Relaxed surfaces of TaRh2 (Pnma)

Miller indices refer to the conventional cell with roughly a = 5.5 Å, b = 4.0 Å, c = 8.2 Å. A slab's termination, or an adsorbate's site, needn't be the most stable one. Unless it was free, the lattice is the bulk crystal's, which may come from another functional.

A (013) slab (32 Rh and 16 Ta atoms), relaxed in RPBE:
48
Lattice="5.4528 0 0 0 15.0897 0 0 0 22.1896" pbc="T T F"
Rh 1.834 4.733 7.584
Rh 0.417 7.225 7.628
Rh 0.892 12.278 7.584
Rh 2.31 14.77 7.628
Ta 1.036 2.193 7.681
Ta 1.69 9.737 7.681
Rh 3.762 2.428 7.834
Rh 3.134 7.425 7.813
Rh 4.417 9.973 7.834
Rh 5.045 14.97 7.813
Ta 4.504 5.042 7.878
Ta 3.675 12.586 7.878
Rh 0.277 3.613 9.72
Ta 1.77 6.238 9.688
Rh 2.45 11.157 9.72
Ta 0.957 13.783 9.688
Rh 1.842 1.242 9.93
Rh 0.885 8.786 9.93
Ta 4.449 1.289 10.037
Ta 3.73 8.834 10.037
Rh 4.547 6.313 10.146
Rh 3.632 13.858 10.146
Rh 3.004 3.904 10.161
Rh 5.175 11.449 10.161
Rh 0.278 0.08 12.029
Rh 0.905 5.216 12.044
Rh 2.449 7.625 12.029
Rh 1.821 12.761 12.044
Ta 1.723 2.695 12.153
Ta 1.003 10.24 12.153
Rh 4.568 2.743 12.26
Rh 3.611 10.287 12.26
Rh 3.003 0.371 12.47
Ta 3.683 5.291 12.502
Rh 5.176 7.916 12.47
Ta 4.496 12.835 12.502
Ta 0.949 6.487 14.312
Ta 1.777 14.032 14.312
Rh 1.035 1.556 14.356
Rh 2.319 4.104 14.377
Rh 1.691 9.1 14.356
Rh 0.408 11.649 14.377
Ta 3.762 1.791 14.508
Ta 4.417 9.336 14.508
Rh 5.036 4.304 14.562
Rh 3.619 6.796 14.605
Rh 3.143 11.849 14.562
Rh 4.561 14.341 14.605

A (013) slab with H added as an adsorbate (1 H, 32 Rh and 16 Ta atoms), relaxed in RPBE with the first 24 atoms held:
49
Lattice="5.4528 0 0 0 15.0897 0 0 0 22.1896" pbc="T T F"
Rh 1.834 4.733 6.334
Rh 0.892 12.278 6.334
Ta 1.036 2.193 6.431
Rh 0.417 7.225 6.378
Ta 1.69 9.737 6.431
Rh 2.31 14.77 6.378
Rh 3.762 2.428 6.584
Ta 4.504 5.042 6.628
Rh 3.134 7.425 6.563
Rh 4.417 9.973 6.584
Ta 3.675 12.586 6.628
Rh 5.045 14.97 6.563
Ta 1.77 6.238 8.438
Ta 0.957 13.783 8.438
Rh 0.277 3.613 8.47
Rh 2.45 11.157 8.47
Rh 1.842 1.242 8.68
Rh 0.885 8.786 8.68
Ta 4.449 1.289 8.787
Ta 3.73 8.834 8.787
Rh 3.004 3.904 8.911
Rh 4.547 6.313 8.896
Rh 5.175 11.449 8.911
Rh 3.632 13.858 8.896
Rh 0.282 0.082 10.773
Rh 0.891 5.207 10.829
Rh 2.44 7.621 10.78
Rh 1.828 12.762 10.795
Ta 1.719 2.692 10.889
Ta 0.998 10.244 10.9
Rh 4.551 2.739 10.998
Rh 3.605 10.296 11.006
Rh 3.005 0.365 11.208
Rh 5.169 7.927 11.218
Ta 3.668 5.284 11.254
Ta 4.506 12.839 11.256
Rh 1.044 1.571 13.09
Ta 0.927 6.537 13.076
Rh 1.713 9.116 13.106
Rh 0.428 11.668 13.134
Ta 1.793 14.046 13.065
Ta 3.743 1.793 13.243
Rh 2.282 4.203 13.169
Rh 5.025 4.284 13.302
Rh 3.645 6.829 13.348
Ta 4.433 9.371 13.258
Rh 3.163 11.865 13.318
Rh 4.569 14.363 13.356
H 3.632 3.796 14.343

A (013) slab with H added as an adsorbate (1 H, 32 Rh and 16 Ta atoms), relaxed in RPBE with the first 24 atoms held:
49
Lattice="5.4528 0 0 0 15.0897 0 0 0 22.1896" pbc="T T F"
Rh 1.834 4.733 6.334
Rh 0.892 12.278 6.334
Ta 1.036 2.193 6.431
Rh 0.417 7.225 6.378
Ta 1.69 9.737 6.431
Rh 2.31 14.77 6.378
Rh 3.762 2.428 6.584
Ta 4.504 5.042 6.628
Rh 3.134 7.425 6.563
Rh 4.417 9.973 6.584
Ta 3.675 12.586 6.628
Rh 5.045 14.97 6.563
Ta 1.77 6.238 8.438
Ta 0.957 13.783 8.438
Rh 0.277 3.613 8.47
Rh 2.45 11.157 8.47
Rh 1.842 1.242 8.68
Rh 0.885 8.786 8.68
Ta 4.449 1.289 8.787
Ta 3.73 8.834 8.787
Rh 3.004 3.904 8.911
Rh 4.547 6.313 8.896
Rh 5.175 11.449 8.911
Rh 3.632 13.858 8.896
Rh 0.286 0.08 10.774
Rh 0.901 5.204 10.802
Rh 2.441 7.618 10.782
Rh 1.826 12.759 10.794
Ta 1.719 2.689 10.896
Ta 1.002 10.238 10.903
Rh 4.563 2.744 11.009
Rh 3.606 10.292 11.012
Rh 3.009 0.373 11.212
Ta 3.676 5.276 11.235
Rh 5.167 7.919 11.224
Ta 4.507 12.837 11.251
Ta 0.947 6.523 13.046
Rh 1.039 1.583 13.101
Rh 1.741 9.098 13.109
Rh 0.42 11.631 13.129
Ta 1.784 14.042 13.06
Ta 3.74 1.795 13.248
Rh 2.298 4.173 13.168
Rh 5.011 4.304 13.342
Ta 4.436 9.346 13.261
Rh 3.156 11.877 13.313
Rh 3.621 6.755 13.365
Rh 4.578 14.354 13.352
H 3.76 5.105 14.321

A (013) slab with S added as an adsorbate (32 Rh, 1 S and 16 Ta atoms), relaxed in RPBE with the first 24 atoms held:
49
Lattice="5.4528 0 0 0 15.0897 0 0 0 22.1896" pbc="T T F"
Rh 1.834 4.733 6.334
Rh 0.892 12.278 6.334
Ta 1.036 2.193 6.431
Rh 0.417 7.225 6.378
Ta 1.69 9.737 6.431
Rh 2.31 14.77 6.378
Rh 3.762 2.428 6.584
Ta 4.504 5.042 6.628
Rh 3.134 7.425 6.563
Rh 4.417 9.973 6.584
Ta 3.675 12.586 6.628
Rh 5.045 14.97 6.563
Ta 1.77 6.238 8.438
Ta 0.957 13.783 8.438
Rh 0.277 3.613 8.47
Rh 2.45 11.157 8.47
Rh 1.842 1.242 8.68
Rh 0.885 8.786 8.68
Ta 4.449 1.289 8.787
Ta 3.73 8.834 8.787
Rh 3.004 3.904 8.911
Rh 4.547 6.313 8.896
Rh 5.175 11.449 8.911
Rh 3.632 13.858 8.896
Rh 0.283 0.085 10.785
Rh 0.865 5.173 10.848
Rh 2.416 7.633 10.783
Rh 1.824 12.76 10.786
Ta 1.766 2.678 10.908
Ta 0.991 10.244 10.899
Rh 4.57 2.737 11.024
Rh 3.601 10.303 10.997
Rh 3.007 0.341 11.193
Ta 3.637 5.312 11.225
Rh 5.154 7.929 11.215
Ta 4.506 12.84 11.251
Rh 1.073 1.522 13.08
Ta 0.918 6.556 13.073
Rh 1.696 9.142 13.108
Rh 0.435 11.679 13.137
Ta 1.805 14.03 13.055
Rh 2.24 4.252 13.178
Ta 3.814 1.746 13.311
Rh 4.988 4.358 13.289
Rh 3.611 6.882 13.336
Ta 4.422 9.392 13.258
Rh 3.169 11.843 13.323
Rh 4.577 14.324 13.373
S 3.556 3.482 14.982

A (013) slab with S added as an adsorbate (32 Rh, 1 S and 16 Ta atoms), relaxed in RPBE with the first 24 atoms held:
49
Lattice="5.4528 0 0 0 15.0897 0 0 0 22.1896" pbc="T T F"
Rh 1.834 4.733 6.334
Rh 0.892 12.278 6.334
Ta 1.036 2.193 6.431
Rh 0.417 7.225 6.378
Ta 1.69 9.737 6.431
Rh 2.31 14.77 6.378
Rh 3.762 2.428 6.584
Ta 4.504 5.042 6.628
Rh 3.134 7.425 6.563
Rh 4.417 9.973 6.584
Ta 3.675 12.586 6.628
Rh 5.045 14.97 6.563
Ta 1.77 6.238 8.438
Ta 0.957 13.783 8.438
Rh 0.277 3.613 8.47
Rh 2.45 11.157 8.47
Rh 1.842 1.242 8.68
Rh 0.885 8.786 8.68
Ta 4.449 1.289 8.787
Ta 3.73 8.834 8.787
Rh 3.004 3.904 8.911
Rh 4.547 6.313 8.896
Rh 5.175 11.449 8.911
Rh 3.632 13.858 8.896
Rh 0.272 0.076 10.786
Rh 0.896 5.215 10.79
Rh 2.443 7.623 10.778
Rh 1.812 12.752 10.767
Ta 1.752 2.674 10.92
Ta 1.001 10.246 10.909
Rh 4.618 2.75 10.992
Rh 3.607 10.284 11.003
Ta 3.67 5.278 11.237
Rh 5.169 7.917 11.205
Rh 2.999 0.391 11.25
Ta 4.476 12.83 11.254
Rh 0.782 1.594 13.142
Rh 2.292 4.1 13.122
Ta 0.926 6.511 13.054
Rh 1.688 9.096 13.109
Rh 0.385 11.59 13.132
Ta 1.736 14.023 13.13
Ta 3.7 1.868 13.34
Rh 5.011 4.354 13.299
Rh 3.581 6.793 13.349
Ta 4.395 9.311 13.256
Rh 3.116 11.794 13.293
Rh 4.612 14.274 13.323
S 2.297 0.579 14.89

A (013) slab with S added as an adsorbate (32 Rh, 1 S and 16 Ta atoms), relaxed in RPBE with the first 24 atoms held:
49
Lattice="5.4528 0 0 0 15.0897 0 0 0 22.1896" pbc="T T F"
Rh 1.834 4.733 6.334
Rh 0.892 12.278 6.334
Ta 1.036 2.193 6.431
Rh 0.417 7.225 6.378
Ta 1.69 9.737 6.431
Rh 2.31 14.77 6.378
Rh 3.762 2.428 6.584
Ta 4.504 5.042 6.628
Rh 3.134 7.425 6.563
Rh 4.417 9.973 6.584
Ta 3.675 12.586 6.628
Rh 5.045 14.97 6.563
Ta 1.77 6.238 8.438
Ta 0.957 13.783 8.438
Rh 0.277 3.613 8.47
Rh 2.45 11.157 8.47
Rh 1.842 1.242 8.68
Rh 0.885 8.786 8.68
Ta 4.449 1.289 8.787
Ta 3.73 8.834 8.787
Rh 3.004 3.904 8.911
Rh 4.547 6.313 8.896
Rh 5.175 11.449 8.911
Rh 3.632 13.858 8.896
Rh 0.284 0.079 10.777
Rh 0.899 5.207 10.778
Rh 2.454 7.604 10.79
Rh 1.836 12.761 10.793
Ta 1.728 2.704 10.903
Ta 0.978 10.224 10.9
Rh 4.574 2.737 10.994
Rh 3.578 10.311 10.983
Rh 3.011 0.372 11.206
Ta 4.515 12.826 11.248
Ta 3.703 5.281 11.271
Rh 5.18 7.94 11.252
Rh 1.049 1.55 13.101
Rh 2.315 4.073 13.134
Ta 0.994 6.497 13.117
Rh 1.892 9.161 13.094
Rh 0.444 11.644 13.132
Ta 1.805 14.057 13.058
Ta 3.775 1.787 13.252
Rh 5.037 4.215 13.292
Ta 4.467 9.426 13.336
Rh 3.174 11.898 13.316
Rh 4.603 14.346 13.348
Rh 3.532 6.769 13.354
S 5.338 7.772 14.92
